Relaxed structures: P-6m2 GaSe(0001) on C2/m Lu2Si2O7(110)

6 cells of GaSe(0001) on 3 of Lu2Si2O7(110), with [1-210] along [1-1-2]; the film is strained by +4.0% and +0.8% in the plane and −1.3% along its normal. The learned potential PET-MAD placed the film on the substrate, for up to three pairs of terminations. DFT then relaxed up to 6 Å on each side of the interface, with the rest of the substrate held and the rest of the film rigid, and the same atoms of each slab alone.

The interface (48 Ga, 24 Lu, 84 O, 48 Se and 24 Si atoms), relaxed in r2SCAN+rVV10:
228
Lattice="-5.4037 5.4596 0 -8.6944 -5.4596 0 0 0 64.8" pbc="T T F"
O -9.086 -2.78 6.88
O -9.791 2.679 6.88
O -5.091 2.679 6.88
O -11.341 0.365 7.135
O -6.642 0.365 7.135
O -1.942 0.365 7.135
Lu -12.291 -1.463 7.537
Lu -7.592 -1.463 7.537
Lu -2.893 -1.463 7.537
Si -9.93 -3.809 7.794
Si -10.634 1.651 7.794
Si -5.934 1.651 7.794
O -11.047 -2.828 8.555
O -6.348 -2.828 8.555
O -7.052 2.632 8.555
O -8.972 -4.335 9.045
O -9.676 1.124 9.045
O -4.977 1.124 9.045
O -12.981 -1.112 9.486
O -8.282 -1.112 9.486
O -3.582 -1.112 9.486
Si -13.858 0.084 10.178
Si -9.159 0.084 10.178
Si -4.459 0.084 10.178
Lu -11.536 -2.468 10.646
Lu -6.837 -2.468 10.646
Lu -7.541 2.991 10.646
O -10.401 -0.593 10.971
O -5.702 -0.593 10.971
O -1.002 -0.593 10.971
O -7.546 -4.461 11.174
O -8.251 0.999 11.174
O -3.551 0.999 11.174
O -10.113 -3.196 12.256
O -5.413 -3.196 12.256
O -7.978 -1.536 12.275
O -3.279 -1.536 12.275
O -6.118 2.264 12.256
O -3.983 3.923 12.275
Lu -11.512 0.255 12.692
Lu -6.812 0.255 12.692
Lu -2.113 0.255 12.692
Si -9.185 -2.186 13.141
Si -4.486 -2.186 13.141
Si -5.191 3.274 13.141
O -10.113 -1.054 13.863
O -5.413 -1.054 13.863
O -6.118 4.406 13.863
O -8.458 -3.057 14.303
O -9.162 2.402 14.303
O -4.463 2.402 14.303
O -12.206 0.399 14.742
O -7.507 0.399 14.742
O -2.808 0.398 14.742
Si -7.73 -3.929 15.464
Si -8.434 1.531 15.464
Si -3.735 1.531 15.464
Lu -10.807 -0.91 15.913
Lu -6.108 -0.91 15.913
Lu -6.812 4.549 15.913
O -8.938 -4.578 16.33
O -6.803 -2.919 16.349
O -9.642 0.881 16.33
O -4.943 0.881 16.33
O -7.507 2.541 16.349
O -2.808 2.541 16.349
O -9.408 -1.667 17.497
O -4.709 -1.667 17.497
O -11.973 -0.008 17.516
O -7.274 -0.008 17.516
O -2.574 -0.008 17.516
O -5.413 3.792 17.497
Lu -10.103 -3.676 17.933
Lu -10.807 1.784 17.933
Lu -6.108 1.784 17.933
Si -13.181 -0.657 18.382
Si -8.481 -0.657 18.382
Si -3.782 -0.657 18.382
O -8.704 -4.985 19.104
O -9.408 0.475 19.104
O -4.709 0.475 19.104
O -12.453 -1.529 19.544
O -7.753 -1.529 19.544
O -3.054 -1.529 19.544
O -6.098 -3.533 19.984
O -6.803 1.927 19.984
O -2.103 1.927 19.984
Si -7.026 -2.4 20.706
Si -7.73 3.06 20.706
Si -3.031 3.06 20.706
Lu -10.103 0.618 21.154
Lu -5.404 0.618 21.154
Lu -0.704 0.618 21.154
O -8.233 -3.05 21.572
O -10.798 -1.39 21.591
O -6.098 -1.39 21.591
O -8.938 2.41 21.572
O -4.238 2.41 21.572
O -6.803 4.07 21.591
O -13.388 -0.132 22.627
O -3.985 -0.125 22.637
O -8.697 -0.128 22.659
O -11.218 1.483 22.835
O -1.82 1.485 22.848
O -6.525 1.477 22.851
Lu -9.365 -2.133 23.175
Lu -4.664 -2.125 23.154
Lu -5.374 3.331 23.163
Si -12.456 0.774 23.611
Si -7.78 0.803 23.639
Si -3.072 0.797 23.627
O -3.965 1.966 24.348
O -7.933 -3.525 24.36
O -8.664 1.98 24.356
O -11.895 -0.336 24.665
O -2.532 -0.271 24.726
O -7.252 -0.26 24.753
O -5.146 -1.748 25.218
O -5.867 3.679 25.246
O -9.819 -1.807 25.28
Si -10.973 -0.813 25.947
Si -6.272 -0.786 25.966
Si -1.591 -0.796 25.971
Lu -8.588 -3.168 26.317
Lu -4.648 2.33 26.298
Lu -9.378 2.353 26.308
O -10.32 0.5 26.611
O -5.574 0.487 26.656
O -0.891 0.478 26.661
O -11.853 -1.797 26.877
O -7.082 -1.825 26.901
O -7.861 3.669 26.9
Se -3.174 0.904 29.403
Se -5.806 3.587 29.409
Se -8.074 -3.675 29.466
Se -10.7 -0.929 29.5
Se -6.982 0.014 29.474
Se -9.684 2.688 29.466
Ga -6.452 -2.128 30.545
Ga -2.59 -1.245 30.482
Ga -12.879 -0.379 30.55
Ga -10.245 -3.081 30.583
Ga -9.101 0.555 30.625
Ga -5.312 1.466 30.583
Ga -10.206 -3.077 33.011
Ga -6.408 -2.16 32.99
Ga -2.603 -1.248 32.961
Ga -12.909 -0.338 32.994
Ga -9.107 0.58 33.03
Ga -5.305 1.483 33.009
Se -8.049 -3.66 34.114
Se -10.751 -0.93 34.114
Se -6.952 -0.021 34.114
Se -3.154 0.889 34.114
Se -9.654 2.709 34.114
Se -5.855 3.619 34.114
Se -10.211 -3.073 37.344
Se -6.412 -2.163 37.344
Se -2.613 -1.253 37.344
Se -12.913 -0.343 37.344
Se -9.114 0.567 37.344
Se -5.315 1.477 37.344
Ga -8.569 -1.57 38.464
Ga -4.77 -0.66 38.464
Ga -0.972 0.25 38.464
Ga -11.271 1.159 38.464
Ga -7.472 2.069 38.464
Ga -3.673 2.979 38.464
Ga -8.572 -1.567 40.897
Ga -4.773 -0.657 40.897
Ga -0.974 0.253 40.897
Ga -11.274 1.162 40.897
Ga -7.475 2.072 40.897
Ga -3.676 2.982 40.897
Se -10.214 -3.07 42.017
Se -6.415 -2.16 42.017
Se -2.616 -1.25 42.017
Se -12.916 -0.34 42.017
Se -9.117 0.569 42.017
Se -5.318 1.479 42.017
Se -8.045 -3.663 45.25
Se -10.747 -0.933 45.25
Se -6.948 -0.023 45.25
Se -3.15 0.886 45.25
Se -9.65 2.706 45.25
Se -5.852 3.616 45.25
Ga -10.201 -3.072 46.371
Ga -6.403 -2.162 46.371
Ga -2.604 -1.252 46.371
Ga -12.903 -0.342 46.371
Ga -9.105 0.568 46.371
Ga -5.306 1.478 46.371
Ga -10.206 -3.069 48.806
Ga -6.407 -2.159 48.806
Ga -2.608 -1.249 48.806
Ga -12.907 -0.339 48.806
Ga -9.109 0.571 48.806
Ga -5.31 1.481 48.806
Se -8.049 -3.66 49.928
Se -10.751 -0.93 49.928
Se -6.952 -0.021 49.928
Se -3.154 0.889 49.928
Se -9.654 2.709 49.928
Se -5.855 3.619 49.928
Se -10.211 -3.073 53.157
Se -6.412 -2.163 53.157
Se -2.613 -1.253 53.157
Se -12.913 -0.343 53.157
Se -9.114 0.567 53.157
Se -5.315 1.477 53.157
Ga -8.569 -1.571 54.278
Ga -4.771 -0.661 54.278
Ga -0.972 0.249 54.278
Ga -11.271 1.159 54.278
Ga -7.472 2.069 54.278
Ga -3.674 2.979 54.278
Ga -8.567 -1.571 56.722
Ga -4.768 -0.662 56.722
Ga -0.97 0.248 56.722
Ga -11.269 1.158 56.722
Ga -7.47 2.068 56.722
Ga -3.671 2.978 56.722
Se -10.21 -3.075 57.845
Se -6.411 -2.165 57.845
Se -2.612 -1.255 57.845
Se -12.912 -0.345 57.845
Se -9.113 0.565 57.845
Se -5.314 1.475 57.845

The strained slab of P-6m2 GaSe(0001) alone (48 Ga and 48 Se atoms), relaxed in r2SCAN+rVV10:
96
Lattice="-5.4037 5.4596 0 -8.6944 -5.4596 0 0 0 43.2" pbc="T T F"
Se -8.052 -3.658 7.393
Se -10.753 -0.927 7.392
Se -6.953 -0.019 7.391
Se -3.155 0.89 7.392
Se -9.657 2.71 7.392
Se -5.855 3.621 7.393
Ga -10.211 -3.067 8.515
Ga -6.411 -2.157 8.515
Ga -2.613 -1.249 8.514
Ga -12.912 -0.337 8.515
Ga -9.112 0.573 8.514
Ga -5.313 1.481 8.514
Ga -10.209 -3.071 10.958
Ga -6.41 -2.16 10.957
Ga -2.612 -1.251 10.957
Ga -12.91 -0.341 10.958
Ga -9.113 0.569 10.957
Ga -5.313 1.479 10.957
Se -8.051 -3.66 12.079
Se -10.753 -0.931 12.079
Se -6.955 -0.021 12.079
Se -3.156 0.889 12.079
Se -9.656 2.709 12.079
Se -5.858 3.619 12.079
Se -10.213 -3.073 15.308
Se -6.414 -2.163 15.308
Se -2.615 -1.253 15.308
Se -12.915 -0.343 15.308
Se -9.116 0.567 15.308
Se -5.317 1.477 15.308
Ga -8.571 -1.57 16.428
Ga -4.772 -0.66 16.428
Ga -0.974 0.249 16.428
Ga -11.273 1.159 16.428
Ga -7.474 2.069 16.428
Ga -3.675 2.979 16.428
Ga -8.574 -1.567 18.861
Ga -4.775 -0.658 18.861
Ga -0.977 0.252 18.861
Ga -11.276 1.162 18.861
Ga -7.477 2.072 18.861
Ga -3.678 2.982 18.861
Se -10.216 -3.07 19.981
Se -6.417 -2.16 19.981
Se -2.618 -1.251 19.981
Se -12.918 -0.341 19.981
Se -9.119 0.569 19.981
Se -5.32 1.479 19.981
Se -8.047 -3.663 23.215
Se -10.749 -0.934 23.215
Se -6.951 -0.024 23.215
Se -3.152 0.886 23.215
Se -9.652 2.706 23.215
Se -5.854 3.616 23.215
Ga -10.204 -3.072 24.336
Ga -6.405 -2.162 24.336
Ga -2.606 -1.252 24.336
Ga -12.906 -0.342 24.336
Ga -9.107 0.567 24.336
Ga -5.308 1.477 24.336
Ga -10.208 -3.069 26.77
Ga -6.409 -2.159 26.77
Ga -2.61 -1.249 26.77
Ga -12.91 -0.339 26.77
Ga -9.111 0.571 26.77
Ga -5.312 1.481 26.77
Se -8.051 -3.66 27.892
Se -10.753 -0.931 27.892
Se -6.955 -0.021 27.892
Se -3.156 0.889 27.892
Se -9.656 2.709 27.892
Se -5.858 3.619 27.892
Se -10.213 -3.073 31.122
Se -6.414 -2.163 31.122
Se -2.615 -1.253 31.122
Se -12.915 -0.343 31.122
Se -9.116 0.567 31.122
Se -5.317 1.477 31.122
Ga -8.572 -1.571 32.242
Ga -4.773 -0.661 32.242
Ga -0.974 0.249 32.242
Ga -11.273 1.159 32.242
Ga -7.475 2.069 32.242
Ga -3.676 2.979 32.242
Ga -8.569 -1.572 34.687
Ga -4.77 -0.662 34.687
Ga -0.972 0.248 34.687
Ga -11.271 1.158 34.687
Ga -7.472 2.068 34.687
Ga -3.674 2.978 34.687
Se -10.212 -3.075 35.809
Se -6.413 -2.165 35.809
Se -2.615 -1.255 35.809
Se -12.914 -0.345 35.809
Se -9.115 0.565 35.809
Se -5.316 1.475 35.809

The interface (48 Ga, 24 Lu, 84 O, 48 Se and 24 Si atoms), relaxed in r2SCAN+rVV10:
228
Lattice="-5.4037 5.4596 0 -8.6944 -5.4596 0 0 0 64.8" pbc="T T F"
O -9.086 -2.78 6.877
O -9.791 2.679 6.877
O -5.091 2.679 6.877
O -11.341 0.365 7.132
O -6.642 0.365 7.132
O -1.942 0.365 7.132
Lu -12.291 -1.463 7.534
Lu -7.592 -1.463 7.534
Lu -2.893 -1.463 7.534
Si -9.93 -3.809 7.791
Si -10.634 1.651 7.791
Si -5.934 1.651 7.791
O -11.047 -2.828 8.552
O -6.348 -2.828 8.552
O -7.052 2.632 8.552
O -8.972 -4.335 9.042
O -9.676 1.124 9.042
O -4.977 1.124 9.042
O -12.981 -1.112 9.483
O -8.282 -1.112 9.483
O -3.582 -1.112 9.483
Si -13.858 0.084 10.175
Si -9.159 0.084 10.175
Si -4.459 0.084 10.175
Lu -11.536 -2.468 10.643
Lu -6.837 -2.468 10.643
Lu -7.541 2.991 10.643
O -10.401 -0.593 10.969
O -5.702 -0.593 10.969
O -1.002 -0.593 10.969
O -7.546 -4.461 11.171
O -8.251 0.999 11.171
O -3.551 0.999 11.171
O -10.113 -3.196 12.253
O -5.413 -3.196 12.253
O -7.978 -1.536 12.272
O -3.279 -1.536 12.272
O -6.118 2.264 12.253
O -3.983 3.923 12.272
Lu -11.512 0.255 12.689
Lu -6.812 0.255 12.689
Lu -2.113 0.255 12.689
Si -9.185 -2.186 13.138
Si -4.486 -2.186 13.138
Si -5.191 3.274 13.138
O -10.113 -1.054 13.86
O -5.413 -1.054 13.86
O -6.118 4.406 13.86
O -8.458 -3.057 14.3
O -9.162 2.402 14.3
O -4.463 2.402 14.3
O -12.206 0.399 14.74
O -7.507 0.399 14.74
O -2.808 0.398 14.74
Si -7.73 -3.929 15.461
Si -8.434 1.531 15.461
Si -3.735 1.531 15.461
Lu -10.807 -0.91 15.91
Lu -6.108 -0.91 15.91
Lu -6.812 4.549 15.91
O -8.938 -4.578 16.328
O -6.803 -2.919 16.347
O -9.642 0.881 16.328
O -4.943 0.881 16.328
O -7.507 2.541 16.347
O -2.808 2.541 16.347
O -9.408 -1.667 17.494
O -4.709 -1.667 17.494
O -11.973 -0.008 17.513
O -7.274 -0.008 17.513
O -2.574 -0.008 17.513
O -5.413 3.792 17.494
Lu -10.103 -3.676 17.931
Lu -10.807 1.784 17.931
Lu -6.108 1.784 17.931
Si -13.181 -0.657 18.379
Si -8.481 -0.657 18.379
Si -3.782 -0.657 18.379
O -8.704 -4.985 19.101
O -9.408 0.475 19.101
O -4.709 0.475 19.101
O -12.453 -1.529 19.541
O -7.753 -1.529 19.541
O -3.054 -1.529 19.541
O -6.098 -3.533 19.981
O -6.803 1.927 19.981
O -2.103 1.927 19.981
Si -7.026 -2.4 20.703
Si -7.73 3.06 20.703
Si -3.031 3.06 20.703
Lu -10.103 0.618 21.151
Lu -5.404 0.618 21.151
Lu -0.704 0.618 21.151
O -8.233 -3.05 21.569
O -10.798 -1.39 21.588
O -6.098 -1.39 21.588
O -8.938 2.41 21.569
O -4.238 2.41 21.569
O -6.803 4.07 21.588
O -13.383 -0.125 22.634
O -8.688 -0.132 22.625
O -3.997 -0.128 22.656
O -11.22 1.484 22.846
O -6.519 1.483 22.832
O -1.827 1.477 22.849
Lu -9.369 -2.129 23.161
Lu -4.666 -2.133 23.173
Lu -5.368 3.334 23.152
Si -12.471 0.797 23.625
Si -7.757 0.774 23.61
Si -3.081 0.803 23.637
O -7.959 -3.493 24.346
O -8.637 1.935 24.357
O -3.964 1.979 24.354
O -11.932 -0.271 24.724
O -7.197 -0.336 24.663
O -2.552 -0.262 24.749
O -9.863 -1.781 25.243
O -5.851 3.711 25.216
O -5.121 -1.807 25.277
Si -6.274 -0.814 25.945
Si -10.991 -0.796 25.969
Si -1.574 -0.787 25.963
Lu -8.644 -3.13 26.295
Lu -9.293 2.291 26.314
Lu -4.679 2.352 26.306
O -5.621 0.499 26.609
O -10.29 0.477 26.658
O -0.876 0.487 26.654
O -11.856 -1.792 26.898
O -7.154 -1.798 26.875
O -7.787 3.634 26.898
Se -9.803 -1.877 29.409
Se -12.573 0.902 29.404
Se -6.003 -0.933 29.499
Se -2.285 0.011 29.474
Se -8.777 1.783 29.466
Se -4.985 2.684 29.465
Ga -11.99 -1.247 30.483
Ga -8.181 -0.382 30.549
Ga -7.156 3.329 30.545
Ga -9.308 -3.999 30.583
Ga -5.544 -3.083 30.583
Ga -4.404 0.551 30.624
Ga -9.301 -3.977 33.009
Ga -5.507 -3.078 33.011
Ga -12.002 -1.249 32.961
Ga -8.21 -0.339 32.993
Ga -4.409 0.579 33.03
Ga -7.112 3.298 32.991
Se -9.851 -1.842 34.114
Se -6.052 -0.932 34.114
Se -2.253 -0.022 34.114
Se -12.552 0.888 34.114
Se -8.754 1.798 34.114
Se -4.955 2.708 34.114
Se -7.682 -2.435 37.347
Se -3.883 -1.525 37.347
Se -10.384 0.295 37.347
Se -6.585 1.205 37.347
Se -2.786 2.115 37.347
Se -5.488 4.845 37.347
Ga -9.838 -1.843 38.468
Ga -6.04 -0.934 38.468
Ga -2.241 -0.024 38.468
Ga -12.54 0.886 38.468
Ga -8.741 1.796 38.468
Ga -4.943 2.706 38.468
Ga -9.842 -1.84 40.903
Ga -6.044 -0.93 40.903
Ga -2.245 -0.02 40.903
Ga -12.544 0.89 40.903
Ga -8.745 1.8 40.903
Ga -4.947 2.71 40.903
Se -7.686 -2.432 42.025
Se -3.887 -1.522 42.025
Se -10.388 0.298 42.025
Se -6.589 1.208 42.025
Se -2.79 2.118 42.025
Se -5.492 4.848 42.025
Se -9.848 -1.844 45.254
Se -6.049 -0.934 45.254
Se -2.25 -0.024 45.254
Se -12.549 0.886 45.254
Se -8.751 1.796 45.254
Se -4.952 2.706 45.254
Ga -9.303 -3.981 46.374
Ga -5.504 -3.071 46.374
Ga -12.005 -1.252 46.374
Ga -8.206 -0.342 46.374
Ga -4.407 0.568 46.374
Ga -7.109 3.298 46.374
Ga -9.306 -3.979 48.807
Ga -5.507 -3.068 48.807
Ga -12.007 -1.249 48.807
Ga -8.209 -0.339 48.807
Ga -4.41 0.571 48.807
Ga -7.112 3.301 48.807
Se -9.851 -1.842 49.927
Se -6.052 -0.932 49.927
Se -2.253 -0.022 49.927
Se -12.552 0.888 49.927
Se -8.754 1.798 49.927
Se -4.955 2.708 49.927
Se -7.682 -2.435 53.161
Se -3.883 -1.525 53.161
Se -10.384 0.295 53.161
Se -6.585 1.205 53.161
Se -2.786 2.115 53.161
Se -5.488 4.845 53.161
Ga -9.839 -1.843 54.282
Ga -6.04 -0.933 54.282
Ga -2.242 -0.023 54.282
Ga -12.541 0.887 54.282
Ga -8.742 1.797 54.282
Ga -4.944 2.707 54.282
Ga -9.837 -1.843 56.727
Ga -6.038 -0.933 56.727
Ga -2.24 -0.023 56.727
Ga -12.539 0.887 56.727
Ga -8.74 1.797 56.727
Ga -4.942 2.707 56.727
Se -7.681 -2.436 57.85
Se -3.882 -1.526 57.85
Se -10.383 0.294 57.85
Se -6.584 1.204 57.85
Se -2.786 2.114 57.85
Se -5.487 4.843 57.85

The strained slab of P-6m2 GaSe(0001) alone (48 Ga and 48 Se atoms), relaxed in r2SCAN+rVV10:
96
Lattice="-5.4037 5.4596 0 -8.6944 -5.4596 0 0 0 43.2" pbc="T T F"
Se -9.849 -1.842 7.389
Se -6.051 -0.934 7.39
Se -2.254 -0.022 7.39
Se -12.553 0.889 7.389
Se -8.753 1.799 7.39
Se -4.953 2.711 7.39
Ga -9.307 -3.98 8.511
Ga -5.508 -3.071 8.511
Ga -12.008 -1.249 8.511
Ga -8.21 -0.34 8.512
Ga -4.413 0.571 8.511
Ga -7.112 3.3 8.512
Ga -9.309 -3.983 10.953
Ga -5.51 -3.071 10.954
Ga -12.011 -1.252 10.955
Ga -8.211 -0.342 10.954
Ga -4.413 0.567 10.954
Ga -7.116 3.298 10.955
Se -9.853 -1.843 12.075
Se -6.054 -0.933 12.075
Se -2.255 -0.023 12.075
Se -12.555 0.887 12.075
Se -8.756 1.797 12.075
Se -4.957 2.707 12.075
Se -7.684 -2.436 15.308
Se -3.886 -1.526 15.308
Se -10.386 0.294 15.308
Se -6.588 1.204 15.308
Se -2.789 2.114 15.308
Se -5.491 4.844 15.308
Ga -9.841 -1.844 16.429
Ga -6.042 -0.934 16.429
Ga -2.243 -0.025 16.429
Ga -12.543 0.885 16.429
Ga -8.744 1.795 16.429
Ga -4.945 2.705 16.429
Ga -9.845 -1.841 18.864
Ga -6.046 -0.931 18.864
Ga -2.247 -0.021 18.864
Ga -12.547 0.889 18.864
Ga -8.748 1.799 18.864
Ga -4.949 2.709 18.864
Se -7.688 -2.433 19.986
Se -3.889 -1.522 19.986
Se -10.39 0.297 19.986
Se -6.591 1.207 19.986
Se -2.793 2.117 19.986
Se -5.495 4.847 19.986
Se -9.85 -1.845 23.215
Se -6.051 -0.935 23.215
Se -2.252 -0.025 23.215
Se -12.552 0.885 23.215
Se -8.753 1.795 23.215
Se -4.954 2.705 23.215
Ga -9.305 -3.982 24.335
Ga -5.506 -3.072 24.335
Ga -12.007 -1.252 24.335
Ga -8.208 -0.343 24.335
Ga -4.409 0.567 24.335
Ga -7.111 3.297 24.335
Ga -9.308 -3.979 26.768
Ga -5.509 -3.069 26.768
Ga -12.01 -1.25 26.768
Ga -8.211 -0.34 26.768
Ga -4.412 0.57 26.768
Ga -7.114 3.3 26.768
Se -9.853 -1.843 27.888
Se -6.054 -0.933 27.888
Se -2.255 -0.023 27.888
Se -12.555 0.887 27.888
Se -8.756 1.797 27.888
Se -4.957 2.707 27.888
Se -7.684 -2.436 31.122
Se -3.886 -1.526 31.122
Se -10.386 0.294 31.122
Se -6.588 1.204 31.122
Se -2.789 2.114 31.122
Se -5.491 4.844 31.122
Ga -9.842 -1.844 32.243
Ga -6.043 -0.934 32.243
Ga -2.244 -0.024 32.243
Ga -12.543 0.886 32.243
Ga -8.745 1.796 32.243
Ga -4.946 2.706 32.243
Ga -9.839 -1.844 34.688
Ga -6.041 -0.934 34.688
Ga -2.242 -0.024 34.688
Ga -12.541 0.886 34.688
Ga -8.743 1.796 34.688
Ga -4.944 2.706 34.688
Se -7.684 -2.437 35.811
Se -3.885 -1.527 35.811
Se -10.385 0.293 35.811
Se -6.587 1.203 35.811
Se -2.788 2.113 35.811
Se -5.49 4.843 35.811
